Relaxed surfaces of CrTc9As19Te (Pm)

Miller indices refer to the conventional cell with roughly a = 5.6 Å, b = 15.1 Å, c = 6.3 Å, beta = 89.6°. A slab's termination, or an adsorbate's site, needn't be the most stable one. Unless it was free, the lattice is the bulk crystal's, which may come from another functional.

A (10-1) slab (38 As, 2 Cr, 18 Tc and 2 Te atoms, net moment 1.6 μB), relaxed in RPBE with the first 20 atoms held:
60
Lattice="8.5947 0 0 0 15.0303 0 0 0 22.5603" pbc="T T F"
As 1.282 0 9.804
As 1.331 3.047 9.985
As 1.315 6.028 9.993
As 1.315 9.002 9.993
As 1.331 11.983 9.985
As 4.333 1.521 11.086
As 4.344 4.526 11.103
As 4.349 7.515 11.096
As 4.344 10.505 11.103
As 4.333 13.509 11.086
As 6.915 1.523 11.462
As 6.911 4.526 11.457
As 6.909 7.515 11.469
As 6.911 10.504 11.457
As 6.915 13.507 11.462
Te 1.323 0 12.514
As 1.338 3.094 12.57
As 1.351 6.035 12.57
As 1.351 8.996 12.57
As 1.338 11.937 12.57
As 2.274 1.494 7.734
As 2.274 13.536 7.734
As 2.224 4.517 7.793
As 2.218 7.515 7.798
As 2.224 10.514 7.793
Te 6.202 0 7.958
As 6.136 3.05 8.614
As 6.135 6.029 8.574
As 6.135 9.002 8.574
As 6.136 11.98 8.614
Cr 3.697 0 9.114
Tc 3.725 3.023 9.127
Tc 3.732 6.02 9.147
Tc 3.732 9.01 9.147
Tc 3.725 12.008 9.127
Tc 8.047 1.562 9.203
Tc 8.025 4.537 9.19
Tc 8.025 7.515 9.202
Tc 8.025 10.493 9.19
Tc 8.047 13.469 9.203
Tc 3.301 1.574 13.271
Tc 3.301 13.456 13.271
Cr 7.4 0 13.438
Tc 3.234 4.548 13.36
Tc 7.537 6.009 13.414
Tc 3.24 7.515 13.36
Tc 7.537 9.021 13.414
Tc 3.234 10.482 13.36
Tc 7.505 3.011 13.456
Tc 7.505 12.019 13.456
As 5.051 0 13.817
As 5.096 3.08 13.962
As 5.132 6.032 13.997
As 5.132 8.998 13.997
As 5.096 11.95 13.962
As 0.419 4.463 14.8
As 0.426 7.515 14.776
As 0.419 10.568 14.8
As 7.823 1.435 15.283
As 7.823 13.595 15.283

A (10-1) slab with H added as an adsorbate (38 As, 2 Cr, 1 H, 18 Tc and 2 Te atoms, net moment 1.6 μB), relaxed in RPBE with the first 35 atoms held:
61
Lattice="8.5947 0 0 0 15.0303 0 0 0 22.5603" pbc="T T F"
As 7.823 1.435 6.028
As 7.823 13.595 6.028
As 0.419 4.463 6.51
As 0.426 7.515 6.535
As 0.419 10.568 6.51
As 5.096 3.08 7.349
As 5.132 6.032 7.313
As 5.132 8.998 7.313
As 5.096 11.95 7.349
As 5.051 0 7.493
Cr 7.4 0 7.872
Tc 7.505 3.011 7.854
Tc 7.537 6.009 7.896
Tc 7.537 9.021 7.896
Tc 7.505 12.019 7.854
Tc 3.301 1.574 8.039
Tc 3.234 4.548 7.95
Tc 3.24 7.515 7.951
Tc 3.234 10.482 7.95
Tc 3.301 13.456 8.039
As 1.338 3.094 8.74
As 1.351 6.035 8.74
As 1.351 8.996 8.74
As 1.338 11.937 8.74
Te 1.323 0 8.796
As 6.915 1.523 9.849
As 6.909 7.515 9.842
As 6.915 13.507 9.849
As 6.911 4.526 9.853
As 6.911 10.504 9.853
As 4.333 1.521 10.224
As 4.344 4.526 10.207
As 4.349 7.515 10.214
As 4.344 10.505 10.207
As 4.333 13.509 10.224
As 1.241 6.016 11.241
As 1.26 9.037 11.238
As 1.237 2.985 11.26
As 1.247 12.037 11.266
As 1.278 15.012 11.462
Tc 8.019 1.531 12.109
Tc 7.993 4.528 12.142
Tc 8.025 7.525 12.106
Tc 3.685 9.006 12.143
Tc 8.003 10.507 12.122
Tc 8.008 13.487 12.107
Cr 3.667 0.006 12.194
Tc 3.663 3.04 12.183
Tc 3.674 6.002 12.17
Tc 3.675 12.011 12.167
As 6.11 2.993 12.695
As 6.122 6.078 12.748
As 6.092 11.985 12.701
As 6.1 9.019 12.756
H 4.278 4.542 13.046
As 1.923 4.505 13.435
As 2.084 7.526 13.436
As 2.116 10.52 13.446
Te 6.16 15.014 13.389
As 2.202 1.483 13.563
As 2.228 13.534 13.571

A (10-1) slab with H added as an adsorbate (38 As, 2 Cr, 1 H, 18 Tc and 2 Te atoms, net moment 1.7 μB), relaxed in RPBE with the first 35 atoms held:
61
Lattice="8.5947 0 0 0 15.0303 0 0 0 22.5603" pbc="T T F"
As 2.274 1.494 6.484
As 2.224 4.517 6.543
As 2.218 7.515 6.548
As 2.224 10.514 6.543
As 2.274 13.536 6.484
Te 6.202 0 6.708
As 6.135 6.029 7.324
As 6.135 9.002 7.324
As 6.136 3.05 7.364
As 6.136 11.98 7.364
Cr 3.697 0 7.864
Tc 3.725 3.023 7.877
Tc 8.025 4.537 7.94
Tc 3.732 6.02 7.897
Tc 3.732 9.01 7.897
Tc 8.025 10.493 7.94
Tc 3.725 12.008 7.877
Tc 8.047 1.562 7.953
Tc 8.025 7.515 7.952
Tc 8.047 13.469 7.953
As 1.282 0 8.554
As 1.331 3.047 8.735
As 1.315 6.028 8.743
As 1.315 9.002 8.743
As 1.331 11.983 8.735
As 4.333 1.521 9.836
As 4.349 7.515 9.846
As 4.333 13.509 9.836
As 4.344 4.526 9.853
As 4.344 10.505 9.853
As 6.915 1.523 10.212
As 6.911 4.526 10.207
As 6.909 7.515 10.219
As 6.911 10.504 10.207
As 6.915 13.507 10.212
As 1.382 3 11.301
As 1.402 5.998 11.252
As 1.402 9.032 11.252
As 1.382 12.031 11.301
Te 1.318 0 11.449
Tc 3.346 1.565 12.051
Tc 3.23 4.523 12.112
Tc 3.241 7.515 12.128
Tc 3.23 10.507 12.112
Tc 3.346 13.465 12.051
Cr 7.41 0 12.234
Tc 7.535 3.023 12.192
Tc 7.582 6.025 12.168
Tc 7.582 9.005 12.168
Tc 7.535 12.007 12.192
As 5.098 0 12.582
As 5.131 3.075 12.723
As 5.131 11.956 12.723
As 5.127 5.985 12.756
As 5.127 9.045 12.756
H 6.988 7.515 13.051
As 0.725 7.515 13.436
As 0.522 4.453 13.496
As 0.522 10.577 13.496
As 7.833 1.462 14.04
As 7.833 13.568 14.04

A (10-1) slab with H added as an adsorbate (38 As, 2 Cr, 1 H, 18 Tc and 2 Te atoms, net moment 1.6 μB), relaxed in RPBE with the first 35 atoms held:
61
Lattice="8.5947 0 0 0 15.0303 0 0 0 22.5603" pbc="T T F"
As 2.274 1.494 6.484
As 2.224 4.517 6.543
As 2.218 7.515 6.548
As 2.224 10.514 6.543
As 2.274 13.536 6.484
Te 6.202 0 6.708
As 6.135 6.029 7.324
As 6.135 9.002 7.324
As 6.136 3.05 7.364
As 6.136 11.98 7.364
Cr 3.697 0 7.864
Tc 3.725 3.023 7.877
Tc 8.025 4.537 7.94
Tc 3.732 6.02 7.897
Tc 3.732 9.01 7.897
Tc 8.025 10.493 7.94
Tc 3.725 12.008 7.877
Tc 8.047 1.562 7.953
Tc 8.025 7.515 7.952
Tc 8.047 13.469 7.953
As 1.282 0 8.554
As 1.331 3.047 8.735
As 1.315 6.028 8.743
As 1.315 9.002 8.743
As 1.331 11.983 8.735
As 4.333 1.521 9.836
As 4.349 7.515 9.846
As 4.333 13.509 9.836
As 4.344 4.526 9.853
As 4.344 10.505 9.853
As 6.915 1.523 10.212
As 6.911 4.526 10.207
As 6.909 7.515 10.219
As 6.911 10.504 10.207
As 6.915 13.507 10.212
As 1.407 9.026 11.245
As 1.403 3.009 11.299
As 1.406 6.002 11.252
As 1.406 12.038 11.313
Te 1.327 0.009 11.409
Tc 3.347 1.571 12.042
Tc 3.25 4.533 12.12
Tc 7.585 6.005 12.145
Tc 3.24 7.517 12.112
Tc 7.578 9.02 12.142
Tc 3.244 10.488 12.109
Cr 7.414 0.001 12.207
Tc 7.548 3.018 12.194
Tc 7.542 12.02 12.186
Tc 3.318 13.477 12.231
As 5.141 3.082 12.714
As 5.157 6.035 12.747
As 5.14 11.971 12.746
As 5.097 15.014 12.658
As 5.156 9.006 12.76
As 0.556 7.517 13.427
As 0.532 4.456 13.48
As 0.525 10.558 13.452
H 2.335 13.415 13.613
As 7.749 1.451 14.047
As 8.092 13.588 13.97

A (10-1) slab (38 As, 2 Cr, 18 Tc and 2 Te atoms, net moment 1.2 μB), relaxed in RPBE with the first 35 atoms held:
60
Lattice="8.5947 0 0 0 15.0303 0 0 0 22.5603" pbc="T T F"
As 7.823 1.435 6.028
As 7.823 13.595 6.028
As 0.419 4.463 6.51
As 0.426 7.515 6.535
As 0.419 10.568 6.51
As 5.096 3.08 7.349
As 5.132 6.032 7.313
As 5.132 8.998 7.313
As 5.096 11.95 7.349
As 5.051 0 7.493
Cr 7.4 0 7.872
Tc 7.505 3.011 7.854
Tc 7.537 6.009 7.896
Tc 7.537 9.021 7.896
Tc 7.505 12.019 7.854
Tc 3.301 1.574 8.039
Tc 3.234 4.548 7.95
Tc 3.24 7.515 7.951
Tc 3.234 10.482 7.95
Tc 3.301 13.456 8.039
As 1.338 3.094 8.74
As 1.351 6.035 8.74
As 1.351 8.996 8.74
As 1.338 11.937 8.74
Te 1.323 0 8.796
As 6.915 1.523 9.849
As 6.909 7.515 9.842
As 6.915 13.507 9.849
As 6.911 4.526 9.853
As 6.911 10.504 9.853
As 4.333 1.521 10.224
As 4.344 4.526 10.207
As 4.349 7.515 10.214
As 4.344 10.505 10.207
As 4.333 13.509 10.224
As 1.249 6.01 11.241
As 1.249 9.02 11.242
As 1.241 3 11.261
As 1.24 12.031 11.262
As 1.26 -0.001 11.452
Tc 8.013 1.541 12.117
Tc 8.002 4.526 12.123
Tc 3.679 6.016 12.145
Tc 8.009 7.514 12.108
Tc 3.68 9.014 12.145
Tc 8.002 10.505 12.122
Tc 8.011 13.49 12.115
Cr 3.651 0 12.195
Tc 3.67 3.018 12.163
Tc 3.669 12.013 12.164
As 6.09 3.048 12.703
As 6.098 6.029 12.747
As 6.097 9.002 12.746
As 6.09 11.982 12.703
Te 6.145 0.001 13.354
As 2.105 4.513 13.438
As 2.097 7.515 13.427
As 2.105 10.518 13.439
As 2.184 1.504 13.54
As 2.189 13.529 13.544

A (10-1) slab with OH added as an adsorbate (38 As, 2 Cr, 1 H, 1 O, 18 Tc and 2 Te atoms, net moment 1.3 μB), relaxed in RPBE with the first 35 atoms held:
62
Lattice="8.5947 0 0 0 15.0303 0 0 0 22.5603" pbc="T T F"
As 2.274 1.494 6.484
As 2.224 4.517 6.543
As 2.218 7.515 6.548
As 2.224 10.514 6.543
As 2.274 13.536 6.484
Te 6.202 0 6.708
As 6.135 6.029 7.324
As 6.135 9.002 7.324
As 6.136 3.05 7.364
As 6.136 11.98 7.364
Cr 3.697 0 7.864
Tc 3.725 3.023 7.877
Tc 8.025 4.537 7.94
Tc 3.732 6.02 7.897
Tc 3.732 9.01 7.897
Tc 8.025 10.493 7.94
Tc 3.725 12.008 7.877
Tc 8.047 1.562 7.953
Tc 8.025 7.515 7.952
Tc 8.047 13.469 7.953
As 1.282 0 8.554
As 1.331 3.047 8.735
As 1.315 6.028 8.743
As 1.315 9.002 8.743
As 1.331 11.983 8.735
As 4.333 1.521 9.836
As 4.349 7.515 9.846
As 4.333 13.509 9.836
As 4.344 4.526 9.853
As 4.344 10.505 9.853
As 6.915 1.523 10.212
As 6.911 4.526 10.207
As 6.909 7.515 10.219
As 6.911 10.504 10.207
As 6.915 13.507 10.212
As 1.41 6.005 11.244
As 1.39 2.996 11.262
As 1.406 9.028 11.252
As 1.395 12.014 11.308
Te 1.315 14.981 11.32
Tc 3.352 13.466 12.039
Tc 3.24 4.522 12.109
Tc 7.583 6.01 12.146
Tc 3.242 7.513 12.114
Tc 7.585 9.028 12.145
Tc 3.248 10.5 12.119
Cr 7.441 0.013 12.188
Tc 3.265 1.533 12.165
Tc 7.559 3 12.163
Tc 7.54 12.022 12.201
As 5.107 0.02 12.627
As 5.151 3.032 12.728
As 5.157 8.995 12.75
As 5.139 11.953 12.711
As 5.151 6.012 12.751
As 0.551 4.47 13.427
As 0.56 7.523 13.426
As 0.523 10.587 13.485
O 1.848 1.388 13.94
As 8.34 1.465 14.007
As 7.679 13.616 14.059
H 2.129 1.912 14.711

A (10-1) slab with OH added as an adsorbate (38 As, 2 Cr, 1 H, 1 O, 18 Tc and 2 Te atoms, net moment 1.9 μB), relaxed in RPBE with the first 35 atoms held:
62
Lattice="8.5947 0 0 0 15.0303 0 0 0 22.5603" pbc="T T F"
As 2.274 1.494 6.484
As 2.224 4.517 6.543
As 2.218 7.515 6.548
As 2.224 10.514 6.543
As 2.274 13.536 6.484
Te 6.202 0 6.708
As 6.135 6.029 7.324
As 6.135 9.002 7.324
As 6.136 3.05 7.364
As 6.136 11.98 7.364
Cr 3.697 0 7.864
Tc 3.725 3.023 7.877
Tc 8.025 4.537 7.94
Tc 3.732 6.02 7.897
Tc 3.732 9.01 7.897
Tc 8.025 10.493 7.94
Tc 3.725 12.008 7.877
Tc 8.047 1.562 7.953
Tc 8.025 7.515 7.952
Tc 8.047 13.469 7.953
As 1.282 0 8.554
As 1.331 3.047 8.735
As 1.315 6.028 8.743
As 1.315 9.002 8.743
As 1.331 11.983 8.735
As 4.333 1.521 9.836
As 4.349 7.515 9.846
As 4.333 13.509 9.836
As 4.344 4.526 9.853
As 4.344 10.505 9.853
As 6.915 1.523 10.212
As 6.911 4.526 10.207
As 6.909 7.515 10.219
As 6.911 10.504 10.207
As 6.915 13.507 10.212
As 1.409 9.024 11.243
Te 1.32 0.05 11.323
As 1.393 3.021 11.308
As 1.404 6.004 11.253
As 1.392 12.03 11.261
Tc 3.349 1.57 12.039
Tc 3.248 4.534 12.121
Tc 7.584 6.003 12.146
Tc 3.242 7.515 12.113
Tc 7.581 9.019 12.145
Tc 3.245 10.498 12.103
Tc 7.539 3.012 12.201
Tc 7.565 12.032 12.172
Tc 3.269 13.491 12.166
Cr 7.436 15.02 12.176
As 5.105 15.013 12.616
As 5.14 3.082 12.713
As 5.158 6.038 12.75
As 5.153 11.996 12.726
As 5.153 9.019 12.753
As 0.556 7.511 13.427
As 0.559 10.557 13.426
As 0.518 4.446 13.489
O 1.825 13.483 13.923
As 7.692 1.406 14.048
As 8.333 13.56 14.012
H 2.153 13.841 14.765
